Relaxed crystal structures

HfGeO4 (I41/amd), relaxed in PBE:
{"group": "I4_1/amd", "origin": 2, "cell": {"a": 6.741, "c": 6.314}, "sites": [["Hf", "4a", 0, 0.75, 0.125], ["Ge", "4b", 0, 0.25, 0.375], ["O", "16h", 0, 0.0628, 0.1796]]}

ZrGeO4 (I41/amd), relaxed in PBE:
{"group": "I4_1/amd", "origin": 2, "cell": {"a": 6.773, "c": 6.325}, "sites": [["Zr", "4a", 0, 0.75, 0.125], ["Ge", "4b", 0, 0.25, 0.375], ["O", "16h", 0, 0.063, 0.1805]]}

CaLa2GeO6 (P21/c), relaxed in PBE:
{"group": "P2_1/n", "cell": {"a": 5.678, "b": 5.842, "c": 8.149, "beta": 90.61}, "sites": [["Ge", "2b", 0.5, 0, 0], ["Ca", "2c", 0, 0.5, 0], ["La", "4e", 0.9861, 0.0481, 0.2496], ["O", "4e", 0.1015, 0.463, 0.2735], ["O", "4e", 0.6798, 0.2747, 0.0593], ["O", "4e", 0.2268, 0.1839, 0.9501]]}

Y2MgGeO6 (P21/c), relaxed in PBE:
{"group": "P2_1/n", "cell": {"a": 5.299, "b": 5.575, "c": 7.634, "beta": 89.93}, "sites": [["Ge", "2b", 0.5, 0, 0], ["Mg", "2c", 0, 0.5, 0], ["Y", "4e", 0.982, 0.0652, 0.2492], ["O", "4e", 0.1083, 0.461, 0.2606], ["O", "4e", 0.6844, 0.2912, 0.0591], ["O", "4e", 0.2068, 0.1874, 0.947]]}

Lu2MgGeO6 (P21/c), relaxed in PBE:
{"group": "P2_1/n", "cell": {"a": 5.231, "b": 5.536, "c": 7.604, "beta": 89.82}, "sites": [["Ge", "2b", 0.5, 0, 0], ["Mg", "2c", 0, 0.5, 0], ["Lu", "4e", 0.9793, 0.0677, 0.2488], ["O", "4e", 0.1184, 0.4545, 0.2614], ["O", "4e", 0.6815, 0.2936, 0.0644], ["O", "4e", 0.2038, 0.1855, 0.943]]}

CaHfGeO5 (C2/c), relaxed in PBE:
{"group": "C2/c", "cell": {"a": 6.947, "b": 9.171, "c": 7.538, "beta": 113.81}, "sites": [["Ca", "4e", 0, 0.3272, 0.25], ["Ge", "4e", 0, 0.6775, 0.25], ["Hf", "4a", 0, 0, 0], ["O", "4e", 0, 0.0823, 0.25], ["O", "8f", 0.1077, 0.2118, 0.6183], ["O", "8f", 0.1811, 0.4456, 0.915]]}

Ca2HfGeO6 (P21/c), relaxed in PBE:
{"group": "P2_1/n", "cell": {"a": 5.467, "b": 5.571, "c": 7.791, "beta": 90.29}, "sites": [["Ge", "2b", 0.5, 0, 0], ["Hf", "2c", 0, 0.5, 0], ["Ca", "4e", 0.9895, 0.0432, 0.251], ["O", "4e", 0.0845, 0.476, 0.2604], ["O", "4e", 0.6968, 0.282, 0.0448], ["O", "4e", 0.2182, 0.1998, 0.9559]]}

Y2MgGeO6 (P21/c), no spin, relaxed in PBE:
{"group": "P2_1/c", "cell": {"a": 7.641, "b": 5.32, "c": 5.585, "beta": 89.54}, "sites": [["Ge", "2c", 0, 0.5, 0], ["Mg", "2d", 0.5, 0.5, 0], ["Y", "4e", 0.271, 0.9785, 0.0657], ["O", "4e", 0.2273, 0.1106, 0.4647], ["O", "4e", 0.0699, 0.7059, 0.2915], ["O", "4e", 0.4555, 0.689, 0.3095]]}
